Relaxed structures from a DFT study of an adlayer of SiF on Ru/Si-terminated CsCl-type RuSi(110)

They can include metastable forms and reference structures, such as a clean host or a free molecule. Learned potentials proposed many of the starting structures, and made any amorphous part.

A slab (F8Ru32Si40), relaxed in rev-vdW-DF2 with the first 32 atoms held:
80
Lattice="10.1525 0 0 -3.3842 9.5719 0 0 0 25" pbc="T T F"
Ru 0.846 1.196 6
Si 3.384 1.196 6
Ru 5.922 1.196 6
Si 8.46 1.196 6
Si 0 3.59 6
Ru 2.538 3.59 6
Si 5.076 3.59 6
Ru 7.614 3.59 6
Ru -0.846 5.982 6
Si 1.692 5.982 6
Ru 4.23 5.982 6
Si 6.768 5.982 6
Si -1.692 8.375 6
Ru 0.846 8.375 6
Si 3.384 8.375 6
Ru 5.922 8.375 6
Si 0 0 8.072
Ru 2.538 0 8.072
Si 5.076 0 8.072
Ru 7.614 0 8.072
Ru -0.846 2.393 8.072
Si 1.692 2.393 8.072
Ru 4.23 2.393 8.072
Si 6.768 2.393 8.072
Si -1.692 4.786 8.072
Ru 0.846 4.786 8.072
Si 3.384 4.786 8.072
Ru 5.922 4.786 8.072
Ru -2.538 7.179 8.072
Si 0 7.179 8.072
Ru 2.538 7.179 8.072
Si 5.076 7.179 8.072
Ru 0.882 8.337 9.995
Si 3.349 1.2 10.106
Ru 7.546 3.62 10.121
Si 1.674 5.952 10.139
Si -1.725 8.394 10.132
Ru 5.907 8.378 10.146
Ru 5.925 1.166 10.175
Si 8.438 1.192 10.166
Si -0.026 3.591 10.19
Ru 2.574 3.574 10.214
Si 5.06 3.6 10.19
Ru -0.802 5.928 10.15
Ru 4.164 6.031 10.2
Si 6.763 6.003 10.171
Si 3.395 8.378 10.16
Ru 0.874 1.185 10.276
Si -0.124 7.56 11.98
Si 1.3 9.552 11.995
Si 6.737 2.382 12.196
Ru 9.121 2.474 12.202
Ru 5.801 4.77 12.23
Ru -2.447 7.212 12.184
Si 1.737 2.447 12.29
Si 8.383 4.837 12.267
Si 3.302 4.952 12.271
Si 5.161 7.201 12.321
Ru 2.289 7.287 12.298
Si 6.704 9.552 12.259
Ru 4.283 2.276 12.421
Ru 0.866 4.679 12.356
Ru 4.293 9.495 12.353
Ru 2.204 0.213 13.06
Si 4.952 3.76 14.083
Si 0.895 6.364 14.144
Si 8.642 1.105 14.238
Si 0.11 3.365 14.247
Si 2.748 8.828 14.154
Si -1.197 7.649 14.316
Si 4.149 0.677 14.437
Si 0.807 1.159 14.856
F 7.617 1.708 15.357
F -0.774 4.114 15.39
F 1.602 5.988 15.549
F 4.756 4.017 15.636
F 3.371 8.315 15.554
F -1.973 7.482 15.716
F 4.035 1.296 15.92
F 1.207 0.841 16.383

A slab (F9Ru32Si41), relaxed in rev-vdW-DF2 with the first 32 atoms held:
82
Lattice="10.1525 0 0 -3.3842 9.5719 0 0 0 25" pbc="T T F"
Ru 0.846 1.196 6
Si 3.384 1.196 6
Ru 5.922 1.196 6
Si 8.46 1.196 6
Si 0 3.59 6
Ru 2.538 3.59 6
Si 5.076 3.59 6
Ru 7.614 3.59 6
Ru -0.846 5.982 6
Si 1.692 5.982 6
Ru 4.23 5.982 6
Si 6.768 5.982 6
Si -1.692 8.375 6
Ru 0.846 8.375 6
Si 3.384 8.375 6
Ru 5.922 8.375 6
Si 0 0 8.072
Ru 2.538 0 8.072
Si 5.076 0 8.072
Ru 7.614 0 8.072
Ru -0.846 2.393 8.072
Si 1.692 2.393 8.072
Ru 4.23 2.393 8.072
Si 6.768 2.393 8.072
Si -1.692 4.786 8.072
Ru 0.846 4.786 8.072
Si 3.384 4.786 8.072
Ru 5.922 4.786 8.072
Ru -2.538 7.179 8.072
Si 0 7.179 8.072
Ru 2.538 7.179 8.072
Si 5.076 7.179 8.072
Ru 0.846 1.196 10.118
Si 3.417 1.179 10.148
Si 8.427 1.213 10.148
Ru 2.531 3.594 10.113
Si 5.103 3.564 10.148
Ru 4.23 5.982 10.119
Si 3.357 8.401 10.148
Ru 5.929 8.37 10.113
Ru 5.922 1.197 10.181
Si -0.035 3.611 10.153
Ru 7.613 3.587 10.178
Si 1.66 6.008 10.153
Si 6.801 5.957 10.154
Si -1.657 8.354 10.153
Ru 0.848 8.378 10.178
Ru -0.846 5.983 10.308
Si 1.692 2.435 11.998
Si 3.345 4.772 11.998
Si 5.115 7.193 11.998
Si 6.768 9.53 11.998
Ru 2.522 0.044 12.283
Ru 7.6 0.009 12.308
Ru -0.83 2.348 12.282
Ru 4.243 2.383 12.308
Si 8.283 4.535 12.333
Ru 5.874 4.786 12.282
Ru 2.585 7.178 12.283
Si 0.177 7.429 12.334
Si 5.098 0.031 12.367
Si 6.746 2.362 12.368
Ru 0.885 4.758 12.474
Ru 7.574 7.206 12.474
Si -0.847 5.982 13.83
Si 9.095 0.753 14.164
Si 2.749 1.638 14.164
Si 0.685 2.991 14.2
Si 4.447 4.04 14.164
Si 2.483 5.535 14.201
Si 5.976 6.428 14.2
Si 4.013 7.925 14.164
Si -2.377 8.972 14.201
F -0.849 5.979 15.419
F 3.364 1.226 15.593
F 8.48 1.167 15.593
F 5.042 3.598 15.593
F 3.419 8.366 15.593
F 0.183 3.398 15.673
F 1.931 5.874 15.673
F 6.528 6.092 15.673
F -1.874 8.564 15.673

A slab (F9Ru32Si41), relaxed in rev-vdW-DF2 with the first 32 atoms held:
82
Lattice="10.1525 0 0 -3.3842 9.5719 0 0 0 25" pbc="T T F"
Ru 0.846 1.196 6
Si 3.384 1.196 6
Ru 5.922 1.196 6
Si 8.46 1.196 6
Si 0 3.59 6
Ru 2.538 3.59 6
Si 5.076 3.59 6
Ru 7.614 3.59 6
Ru -0.846 5.982 6
Si 1.692 5.982 6
Ru 4.23 5.982 6
Si 6.768 5.982 6
Si -1.692 8.375 6
Ru 0.846 8.375 6
Si 3.384 8.375 6
Ru 5.922 8.375 6
Si 0 0 8.072
Ru 2.538 0 8.072
Si 5.076 0 8.072
Ru 7.614 0 8.072
Ru -0.846 2.393 8.072
Si 1.692 2.393 8.072
Ru 4.23 2.393 8.072
Si 6.768 2.393 8.072
Si -1.692 4.786 8.072
Ru 0.846 4.786 8.072
Si 3.384 4.786 8.072
Ru 5.922 4.786 8.072
Ru -2.538 7.179 8.072
Si 0 7.179 8.072
Ru 2.538 7.179 8.072
Si 5.076 7.179 8.072
Ru 7.58 3.624 9.986
Si 8.486 1.149 10.117
Ru 5.907 1.209 10.124
Si 5.06 3.539 10.142
Ru -0.854 6 10.11
Si 6.771 5.976 10.105
Si -1.681 8.354 10.132
Ru 0.867 8.358 10.068
Si 3.396 1.159 10.161
Si 0.011 3.545 10.153
Ru 2.542 3.595 10.213
Si 1.709 5.976 10.222
Ru 5.902 8.315 10.224
Si 3.376 8.351 10.228
Ru 0.802 1.199 10.263
Ru 4.276 5.912 10.304
Si -1.618 4.629 11.949
Si 7.365 2.44 11.996
Si 5.092 0.056 12.224
Si -0.039 7.143 12.236
Ru -0.785 9.42 12.172
Ru 7.552 0.133 12.31
Ru 4.146 2.273 12.321
Si 1.746 2.461 12.274
Ru 6.128 4.525 12.294
Ru 0.658 4.777 12.312
Ru -2.489 7.103 12.325
Ru 2.325 7.319 12.296
Si 6.768 9.441 12.26
Si 3.664 4.62 12.394
Si 5.285 6.895 12.37
Ru -0.505 2.107 13.038
Si 2.225 5.573 13.916
Si 3.95 7.963 13.908
Si 5.697 2.952 14.128
Si 3.131 1.19 14.235
Si 7.424 5.475 14.179
Si -1.854 8.488 14.242
Si 7.647 1.532 14.382
Si -0.686 4.134 14.372
Si 0.829 1.118 14.854
F 4.154 0.589 15.351
F -0.939 7.727 15.356
F 5.055 3.482 15.513
F 2.45 5.422 15.488
F 4.183 7.783 15.476
F 6.72 5.937 15.554
F -0.053 4.24 15.847
F 7.797 0.937 15.869
F 0.425 1.408 16.384

A slab (F9Ru32Si41), relaxed in rev-vdW-DF2 with the first 32 atoms held:
82
Lattice="10.1525 0 0 -3.3842 9.5719 0 0 0 25" pbc="T T F"
Ru 0.846 1.196 6
Si 3.384 1.196 6
Ru 5.922 1.196 6
Si 8.46 1.196 6
Si 0 3.59 6
Ru 2.538 3.59 6
Si 5.076 3.59 6
Ru 7.614 3.59 6
Ru -0.846 5.982 6
Si 1.692 5.982 6
Ru 4.23 5.982 6
Si 6.768 5.982 6
Si -1.692 8.375 6
Ru 0.846 8.375 6
Si 3.384 8.375 6
Ru 5.922 8.375 6
Si 0 0 8.072
Ru 2.538 0 8.072
Si 5.076 0 8.072
Ru 7.614 0 8.072
Ru -0.846 2.393 8.072
Si 1.692 2.393 8.072
Ru 4.23 2.393 8.072
Si 6.768 2.393 8.072
Si -1.692 4.786 8.072
Ru 0.846 4.786 8.072
Si 3.384 4.786 8.072
Ru 5.922 4.786 8.072
Ru -2.538 7.179 8.072
Si 0 7.179 8.072
Ru 2.538 7.179 8.072
Si 5.076 7.179 8.072
Ru 0.8 1.229 10.127
Si 3.344 1.217 10.14
Ru 5.905 1.185 10.096
Si 8.485 1.165 10.137
Si 0.038 3.577 10.137
Si 5.066 3.584 10.104
Ru 7.636 3.574 10.089
Ru -0.841 6.003 10.096
Si 6.77 5.994 10.104
Si -1.725 8.406 10.14
Ru 2.57 3.62 10.239
Ru 5.904 8.335 10.239
Ru 0.849 8.373 10.19
Si 1.73 6.007 10.259
Ru 4.251 5.968 10.265
Si 3.373 8.332 10.259
Si 6.777 2.363 11.963
Si -1.662 4.788 11.964
Si 5.027 0.095 12.149
Si -0.106 7.194 12.149
Ru 2.394 0.101 12.206
Si 10.082 0.003 12.281
Ru 7.551 0.138 12.293
Ru 4.249 2.338 12.31
Ru -0.83 2.381 12.326
Si 1.666 2.459 12.281
Si 3.59 4.696 12.337
Ru 6.069 4.681 12.305
Ru 0.695 4.799 12.293
Si 5.23 7.015 12.337
Ru -2.481 7.178 12.31
Ru 2.147 7.456 12.773
Si 2.196 5.451 14.007
Si 4.054 8.078 14.007
Si 3.572 1.014 14.221
Si 7.794 1.734 14.199
Si 5.741 3.098 14.19
Si -0.729 4.039 14.199
Si 7.452 5.52 14.19
Si -1.457 8.258 14.221
Si 0.879 8.352 14.709
F 2.732 1.725 15.403
F -2.409 8.813 15.403
F 2.446 5.12 15.543
F 4.449 7.951 15.543
F 8.295 1.226 15.642
F 5.126 3.547 15.609
F -0.083 3.734 15.642
F 6.823 5.948 15.609
F 1.444 7.953 16.168

A slab (F9Ru32Si41), relaxed in rev-vdW-DF2 with the first 32 atoms held:
82
Lattice="10.1525 0 0 -3.3842 9.5719 0 0 0 25" pbc="T T F"
Ru 0.846 1.196 6
Si 3.384 1.196 6
Ru 5.922 1.196 6
Si 8.46 1.196 6
Si 0 3.59 6
Ru 2.538 3.59 6
Si 5.076 3.59 6
Ru 7.614 3.59 6
Ru -0.846 5.982 6
Si 1.692 5.982 6
Ru 4.23 5.982 6
Si 6.768 5.982 6
Si -1.692 8.375 6
Ru 0.846 8.375 6
Si 3.384 8.375 6
Ru 5.922 8.375 6
Si 0 0 8.072
Ru 2.538 0 8.072
Si 5.076 0 8.072
Ru 7.614 0 8.072
Ru -0.846 2.393 8.072
Si 1.692 2.393 8.072
Ru 4.23 2.393 8.072
Si 6.768 2.393 8.072
Si -1.692 4.786 8.072
Ru 0.846 4.786 8.072
Si 3.384 4.786 8.072
Ru 5.922 4.786 8.072
Ru -2.538 7.179 8.072
Si 0 7.179 8.072
Ru 2.538 7.179 8.072
Si 5.076 7.179 8.072
Ru 2.58 3.552 10.003
Ru 0.846 1.212 10.095
Si 3.38 1.204 10.115
Si 8.425 1.232 10.139
Si -0.003 3.631 10.119
Si 1.669 6.038 10.139
Si -1.676 8.378 10.139
Ru 5.874 8.381 10.1
Si 5.11 3.623 10.162
Ru 7.649 3.59 10.187
Ru 4.266 5.957 10.153
Si 6.765 6.003 10.191
Si 3.36 8.391 10.225
Ru 5.885 1.243 10.262
Ru -0.806 6.005 10.296
Ru 0.855 8.432 10.26
Si 10.1 0.026 11.956
Si 1.591 2.623 11.981
Si 2.878 4.744 12
Si 8.455 4.706 12.223
Si 5.062 7.131 12.221
Ru 7.727 0.038 12.303
Ru 2.446 0.124 12.302
Si 6.756 2.411 12.329
Ru 4.098 2.629 12.291
Ru 2.624 7.052 12.339
Ru 7.532 7.344 12.273
Si 4.844 0.289 12.372
Ru -0.751 2.419 12.397
Ru 6.089 4.823 12.367
Si -0.063 7.348 12.388
Ru 0.53 5.049 13.084
Si 2.818 8.81 13.919
Si 4.504 4.175 14.143
Si 9.122 0.729 14.223
Si 2.74 1.694 14.176
Si -2.362 8.965 14.175
Si 6.994 6.001 14.256
Si 0.693 3.013 14.406
Si 2.575 5.638 14.388
Si -0.879 5.679 14.807
F 6.036 6.58 15.437
F 5.117 3.648 15.544
F 2.591 9.014 15.481
F 3.448 1.261 15.556
F -1.735 8.473 15.588
F 8.437 1.004 15.653
F 0.135 3.126 15.931
F 2.428 6.222 15.88
F -0.424 6.068 16.284

A slab (F10Ru32Si42), relaxed in rev-vdW-DF2 with the first 32 atoms held:
84
Lattice="10.1525 0 0 -3.3842 9.5719 0 0 0 25" pbc="T T F"
Ru 0.846 1.196 6
Si 3.384 1.196 6
Ru 5.922 1.196 6
Si 8.46 1.196 6
Si 0 3.59 6
Ru 2.538 3.59 6
Si 5.076 3.59 6
Ru 7.614 3.59 6
Ru -0.846 5.982 6
Si 1.692 5.982 6
Ru 4.23 5.982 6
Si 6.768 5.982 6
Si -1.692 8.375 6
Ru 0.846 8.375 6
Si 3.384 8.375 6
Ru 5.922 8.375 6
Si 0 0 8.072
Ru 2.538 0 8.072
Si 5.076 0 8.072
Ru 7.614 0 8.072
Ru -0.846 2.393 8.072
Si 1.692 2.393 8.072
Ru 4.23 2.393 8.072
Si 6.768 2.393 8.072
Si -1.692 4.786 8.072
Ru 0.846 4.786 8.072
Si 3.384 4.786 8.072
Ru 5.922 4.786 8.072
Ru -2.538 7.179 8.072
Si 0 7.179 8.072
Ru 2.538 7.179 8.072
Si 5.076 7.179 8.072
Ru 0.841 1.194 10.112
Ru 2.54 3.593 10.117
Si 1.676 5.995 10.13
Ru 4.23 5.977 10.113
Si -1.675 8.364 10.13
Ru 5.924 8.379 10.117
Si 3.395 1.174 10.186
Ru 5.924 1.199 10.189
Si 8.435 1.214 10.182
Si -0.009 3.612 10.19
Si 5.101 3.572 10.183
Ru 7.614 3.587 10.19
Ru -0.854 5.971 10.202
Si 6.793 5.981 10.19
Ru 0.854 8.386 10.203
Si 3.36 8.378 10.187
Si 1.696 2.381 12.02
Si 3.216 4.91 12.032
Si 0 7.178 12.043
Si 5.069 7.178 12.021
Si -3.21 9.454 12.032
Ru -0.81 2.374 12.313
Ru 4.197 2.41 12.314
Ru 5.895 4.81 12.314
Ru 4.257 9.549 12.314
Si 5.199 0.174 12.365
Si 6.77 2.394 12.374
Si 8.34 4.614 12.363
Ru 0.654 4.91 12.713
Ru -2.357 7.039 12.714
Ru 2.355 7.322 12.72
Ru -0.649 9.446 12.721
Si 9.111 0.736 14.173
Si 4.426 4.048 14.173
Si 2.724 1.752 14.269
Si 0.667 3.036 14.264
Si 2.442 5.452 14.345
Si 6.024 6.424 14.265
Si 4.129 7.938 14.268
Si -2.441 8.905 14.346
Si -0.684 6.212 14.379
Si 0.682 8.141 14.386
F 8.423 1.228 15.542
F 5.118 3.563 15.542
F -1.196 5.486 15.705
F 1.192 8.862 15.716
F 3.214 1.576 15.788
F 0.173 3.21 15.782
F 6.354 6.018 15.783
F 3.801 8.341 15.787
F 2.016 5.749 15.88
F -2.018 8.605 15.882

A slab (F10Ru32Si42), relaxed in rev-vdW-DF2 with the first 32 atoms held:
84
Lattice="10.1525 0 0 -3.3842 9.5719 0 0 0 25" pbc="T T F"
Ru 0.846 1.196 6
Si 3.384 1.196 6
Ru 5.922 1.196 6
Si 8.46 1.196 6
Si 0 3.59 6
Ru 2.538 3.59 6
Si 5.076 3.59 6
Ru 7.614 3.59 6
Ru -0.846 5.982 6
Si 1.692 5.982 6
Ru 4.23 5.982 6
Si 6.768 5.982 6
Si -1.692 8.375 6
Ru 0.846 8.375 6
Si 3.384 8.375 6
Ru 5.922 8.375 6
Si 0 0 8.072
Ru 2.538 0 8.072
Si 5.076 0 8.072
Ru 7.614 0 8.072
Ru -0.846 2.393 8.072
Si 1.692 2.393 8.072
Ru 4.23 2.393 8.072
Si 6.768 2.393 8.072
Si -1.692 4.786 8.072
Ru 0.846 4.786 8.072
Si 3.384 4.786 8.072
Ru 5.922 4.786 8.072
Ru -2.538 7.179 8.072
Si 0 7.179 8.072
Ru 2.538 7.179 8.072
Si 5.076 7.179 8.072
Ru 0.899 1.217 10.089
Ru 5.946 1.18 10.14
Ru 7.601 3.593 10.083
Si 0.023 3.651 10.095
Ru 0.859 8.339 10.069
Si -1.686 8.392 10.11
Si 3.466 8.444 10.128
Si 3.374 1.184 10.158
Si 8.502 1.256 10.18
Si 5.047 3.553 10.159
Si 6.705 5.944 10.185
Ru -0.836 5.981 10.207
Si 1.677 6.009 10.219
Ru 4.185 6.056 10.163
Ru 5.981 8.383 10.16
Ru 2.529 3.654 10.298
Ru -0.734 2.557 12.083
Ru 5.792 4.604 12.124
Si 8.304 4.678 12.148
Si -0.155 7.395 12.14
Si 1.122 9.424 12.125
Si 0.245 0.005 12.184
Si 1.725 2.087 12.238
Si 6.778 2.326 12.228
Ru 7.954 0.139 12.319
Si 3.321 5.108 12.266
Ru 7.553 7.056 12.322
Si 5.116 7.226 12.284
Ru 2.669 7.494 12.252
Ru 4.228 2.155 12.366
Ru 0.799 5.157 12.669
Ru -0.979 9.431 13.625
Si 3.084 9.177 14.107
Si 8.942 1.444 14.173
Si 3.954 3.739 14.164
Si -1.003 5.754 14.249
Si 1.799 6.687 14.312
Si 4.443 0.896 14.495
Si -2.368 7.772 14.514
Si 1.586 3.697 14.618
Si 1.04 1.355 14.999
Si 0.027 7.964 15.223
F 7.897 1.96 15.305
F 5.036 4.177 15.273
F -1.631 4.703 15.295
F 2.818 6.155 15.452
F 3.728 8.687 15.512
F 6.796 7.73 15.765
F 4.412 1.58 15.965
F 1.065 4.324 16.035
F 1.198 1.122 16.593
F 0.009 8.164 16.812

A slab (F10Ru32Si42), relaxed in rev-vdW-DF2 with the first 32 atoms held:
84
Lattice="10.1525 0 0 -3.3842 9.5719 0 0 0 25" pbc="T T F"
Ru 0.846 1.196 6
Si 3.384 1.196 6
Ru 5.922 1.196 6
Si 8.46 1.196 6
Si 0 3.59 6
Ru 2.538 3.59 6
Si 5.076 3.59 6
Ru 7.614 3.59 6
Ru -0.846 5.982 6
Si 1.692 5.982 6
Ru 4.23 5.982 6
Si 6.768 5.982 6
Si -1.692 8.375 6
Ru 0.846 8.375 6
Si 3.384 8.375 6
Ru 5.922 8.375 6
Si 0 0 8.072
Ru 2.538 0 8.072
Si 5.076 0 8.072
Ru 7.614 0 8.072
Ru -0.846 2.393 8.072
Si 1.692 2.393 8.072
Ru 4.23 2.393 8.072
Si 6.768 2.393 8.072
Si -1.692 4.786 8.072
Ru 0.846 4.786 8.072
Si 3.384 4.786 8.072
Ru 5.922 4.786 8.072
Ru -2.538 7.179 8.072
Si 0 7.179 8.072
Ru 2.538 7.179 8.072
Si 5.076 7.179 8.072
Ru 0.83 1.198 10.13
Si 3.398 1.186 10.123
Ru 5.923 1.198 10.144
Si -0.027 3.608 10.121
Ru 2.531 3.604 10.13
Ru 4.238 5.968 10.13
Si 6.796 5.963 10.121
Ru 0.845 8.374 10.145
Si 3.37 8.386 10.123
Ru 5.938 8.373 10.13
Si 8.411 1.254 10.211
Si 5.147 3.562 10.211
Ru 7.625 3.605 10.154
Ru -0.857 5.967 10.154
Si 1.622 6.01 10.211
Si -1.643 8.319 10.211
Si -0.001 0 11.995
Si 5.077 0.001 12.039
Si 1.608 2.453 11.994
Si 3.384 4.786 11.995
Si 5.161 7.119 11.994
Si -1.692 4.786 12.093
Ru 2.523 0.023 12.321
Ru 4.204 2.4 12.322
Ru 2.566 7.172 12.321
Ru 4.245 9.55 12.322
Ru 9.284 2.414 12.473
Ru 0.82 4.798 12.471
Ru 5.95 4.771 12.473
Ru -2.518 7.159 12.471
Si 6.265 1.682 13.246
Si 0.503 7.89 13.242
Si 7.492 3.416 13.919
Si -0.723 6.157 13.915
Si 2.722 1.665 14.145
Si 4.046 7.907 14.145
Si 9.144 0.673 14.184
Si 0.736 3.067 14.239
Si 4.355 4.059 14.184
Si 2.414 5.513 14.184
Si 6.031 6.503 14.239
Si -2.375 8.899 14.183
F 7.717 3.735 15.462
F -0.95 5.835 15.457
F 3.365 1.21 15.553
F 3.404 8.362 15.553
F 8.567 1.009 15.654
F 4.864 3.627 15.654
F 1.903 5.945 15.653
F -1.798 8.562 15.653
F 0.307 3.373 15.756
F 6.462 6.2 15.755

A slab (F10Ru32Si42), relaxed in rev-vdW-DF2 with the first 32 atoms held:
84
Lattice="10.1525 0 0 -3.3842 9.5719 0 0 0 25" pbc="T T F"
Ru 0.846 1.196 6
Si 3.384 1.196 6
Ru 5.922 1.196 6
Si 8.46 1.196 6
Si 0 3.59 6
Ru 2.538 3.59 6
Si 5.076 3.59 6
Ru 7.614 3.59 6
Ru -0.846 5.982 6
Si 1.692 5.982 6
Ru 4.23 5.982 6
Si 6.768 5.982 6
Si -1.692 8.375 6
Ru 0.846 8.375 6
Si 3.384 8.375 6
Ru 5.922 8.375 6
Si 0 0 8.072
Ru 2.538 0 8.072
Si 5.076 0 8.072
Ru 7.614 0 8.072
Ru -0.846 2.393 8.072
Si 1.692 2.393 8.072
Ru 4.23 2.393 8.072
Si 6.768 2.393 8.072
Si -1.692 4.786 8.072
Ru 0.846 4.786 8.072
Si 3.384 4.786 8.072
Ru 5.922 4.786 8.072
Ru -2.538 7.179 8.072
Si 0 7.179 8.072
Ru 2.538 7.179 8.072
Si 5.076 7.179 8.072
Ru 5.919 1.218 10.034
Ru 0.897 8.36 9.998
Si 3.405 1.231 10.141
Ru 7.602 3.624 10.101
Ru -0.829 5.97 10.14
Si 1.694 5.987 10.098
Si 6.795 5.987 10.146
Si -1.682 8.393 10.143
Si 8.421 1.202 10.159
Si -0.034 3.561 10.173
Ru 2.587 3.615 10.244
Si 5.105 3.603 10.248
Ru 4.161 6.013 10.221
Ru 0.908 1.203 10.264
Ru 5.94 8.386 10.256
Si 3.445 8.529 10.367
Si -0.056 7.353 11.956
Si 1.213 9.477 12.028
Si 5.139 6.983 12.142
Si -1.654 4.738 12.236
Si 0.147 0.037 12.312
Si 6.816 1.736 12.27
Ru 9.118 2.34 12.263
Si 1.792 2.471 12.251
Ru 0.773 4.716 12.31
Ru 6.153 4.846 12.327
Ru 2.322 7.321 12.308
Ru 4.494 2.218 12.363
Si 3.164 5.007 12.355
Ru -2.32 7.226 12.423
Ru 4.661 9.15 12.939
Ru 2.361 0.294 13.093
Si 4.564 4.018 13.883
Si 1.02 6.368 14.177
Si 0.3 3.44 14.265
Si 6.7 6.016 14.318
Si 2.687 8.814 14.273
Si 4.328 0.875 14.436
Si -0.931 7.819 14.423
Si 8.944 1.218 14.457
Si 5.483 7.941 14.771
Si 1.113 1.322 14.921
F 4.311 4.261 15.447
F -0.524 4.148 15.466
F 1.731 5.818 15.519
F 7.911 1.734 15.591
F 7.295 5.298 15.62
F 3.011 8.177 15.753
F 4.261 1.516 15.909
F -1.521 7.835 15.929
F 5.719 8.511 16.255
F 1.577 1.153 16.45

A slab (F12Ru32Si44), relaxed in rev-vdW-DF2 with the first 32 atoms held:
88
Lattice="10.1525 0 0 -3.3842 9.5719 0 0 0 25" pbc="T T F"
Ru 0.846 1.196 6
Si 3.384 1.196 6
Ru 5.922 1.196 6
Si 8.46 1.196 6
Si 0 3.59 6
Ru 2.538 3.59 6
Si 5.076 3.59 6
Ru 7.614 3.59 6
Ru -0.846 5.982 6
Si 1.692 5.982 6
Ru 4.23 5.982 6
Si 6.768 5.982 6
Si -1.692 8.375 6
Ru 0.846 8.375 6
Si 3.384 8.375 6
Ru 5.922 8.375 6
Si 0 0 8.072
Ru 2.538 0 8.072
Si 5.076 0 8.072
Ru 7.614 0 8.072
Ru -0.846 2.393 8.072
Si 1.692 2.393 8.072
Ru 4.23 2.393 8.072
Si 6.768 2.393 8.072
Si -1.692 4.786 8.072
Ru 0.846 4.786 8.072
Si 3.384 4.786 8.072
Ru 5.922 4.786 8.072
Ru -2.538 7.179 8.072
Si 0 7.179 8.072
Ru 2.538 7.179 8.072
Si 5.076 7.179 8.072
Ru 0.845 1.196 10.137
Ru 2.537 3.59 10.14
Ru 4.229 5.982 10.137
Ru 5.922 8.376 10.14
Si 3.387 1.195 10.198
Ru 5.911 1.18 10.174
Si 8.465 1.193 10.175
Si -0.001 3.589 10.2
Si 5.074 3.591 10.174
Ru 7.627 3.606 10.175
Ru -0.857 5.966 10.175
Si 1.696 5.979 10.175
Si 6.77 5.981 10.198
Si -1.694 8.377 10.174
Ru 0.858 8.392 10.175
Si 3.384 8.377 10.199
Si 6.772 2.391 12.015
Si 0.004 7.177 12.015
Si 1.697 2.387 12.081
Si 3.393 4.783 12.077
Si 5.081 7.172 12.081
Si -3.376 9.569 12.077
Si -1.688 4.784 12.266
Si 1.696 9.569 12.267
Ru 7.495 0.084 12.647
Ru 0.726 4.87 12.647
Ru 4.357 2.302 12.651
Ru 9.188 2.48 12.651
Ru 6.052 4.696 12.655
Ru -2.411 7.087 12.651
Ru 2.42 7.265 12.651
Ru -0.718 9.483 12.655
Si 9.191 0.679 14.333
Si 6.111 1.454 14.275
Si 2.666 1.706 14.336
Si 0.727 3.077 14.333
Si 7.433 3.323 14.278
Si 4.353 4.1 14.337
Si 2.423 5.464 14.334
Si -0.657 6.24 14.274
Si 6.052 6.492 14.337
Si 4.112 7.862 14.333
Si 0.666 8.11 14.278
Si -2.416 8.886 14.337
F 5.77 0.972 15.749
F -1 5.757 15.746
F 8.687 1.034 15.829
F 4.854 3.746 15.834
F 7.77 3.801 15.754
F 1.919 5.821 15.829
F -1.915 8.531 15.834
F 1.003 8.588 15.754
F 3.084 1.409 15.859
F 0.307 3.375 15.854
F 6.469 6.195 15.859
F 3.691 8.16 15.854

A slab (F12Ru32Si44), relaxed in rev-vdW-DF2 with the first 32 atoms held:
88
Lattice="10.1525 0 0 -3.3842 9.5719 0 0 0 25" pbc="T T F"
Ru 0.846 1.196 6
Si 3.384 1.196 6
Ru 5.922 1.196 6
Si 8.46 1.196 6
Si 0 3.59 6
Ru 2.538 3.59 6
Si 5.076 3.59 6
Ru 7.614 3.59 6
Ru -0.846 5.982 6
Si 1.692 5.982 6
Ru 4.23 5.982 6
Si 6.768 5.982 6
Si -1.692 8.375 6
Ru 0.846 8.375 6
Si 3.384 8.375 6
Ru 5.922 8.375 6
Si 0 0 8.072
Ru 2.538 0 8.072
Si 5.076 0 8.072
Ru 7.614 0 8.072
Ru -0.846 2.393 8.072
Si 1.692 2.393 8.072
Ru 4.23 2.393 8.072
Si 6.768 2.393 8.072
Si -1.692 4.786 8.072
Ru 0.846 4.786 8.072
Si 3.384 4.786 8.072
Ru 5.922 4.786 8.072
Ru -2.538 7.179 8.072
Si 0 7.179 8.072
Ru 2.538 7.179 8.072
Si 5.076 7.179 8.072
Ru 4.267 6.01 10.025
Ru 0.814 1.228 10.143
Si 8.464 1.238 10.127
Ru 2.524 3.621 10.099
Si 5.088 3.595 10.084
Ru 7.656 3.57 10.132
Si 1.735 5.961 10.131
Si 6.798 5.96 10.078
Si 3.407 8.402 10.128
Si 3.39 1.16 10.228
Ru 5.894 1.222 10.235
Ru -0.868 6.025 10.221
Si -1.625 8.366 10.242
Ru 5.927 8.355 10.152
Si 0.048 3.688 10.269
Ru 0.889 8.353 10.295
Si 6.699 9.478 12.033
Si 1.662 2.353 12.077
Si 3.955 4.898 12.059
Si 5.298 6.812 12.143
Si 6.559 2.553 12.213
Si 7.984 4.646 12.188
Ru 7.729 0.321 12.31
Ru 4.05 2.59 12.329
Si 0.448 6.571 12.287
Ru 2.942 7.213 12.292
Si 1.983 9.374 12.293
Ru 2.321 0.113 12.37
Ru -0.635 2.573 12.551
Ru 7.529 7.067 12.693
Ru 1.675 4.575 12.825
Ru 5.87 4.644 13.683
Si -0.68 7.876 13.826
Si 4.077 0.796 13.852
Si 0.741 0.958 14.116
Si 4.055 8.234 14.203
Si 8.133 1.617 14.327
Si -0.218 4.222 14.298
Si 3.576 3.854 14.374
Si 2.432 6.105 14.483
Si 6.457 8.402 14.54
Si 7.945 5.53 14.66
Si 6.662 3.179 15.215
Si 4.688 6.015 15.232
F 4.343 0.773 15.427
F 1.465 1.526 15.429
F -0.565 8.025 15.419
F 3.217 8.868 15.447
F 8.737 1.026 15.742
F 1.467 6.554 15.685
F 0.13 3.762 15.812
F 3.369 3.26 15.851
F 6.771 8.118 16.098
F 7.95 5.896 16.23
F 6.346 3.038 16.767
F 4.882 5.946 16.819
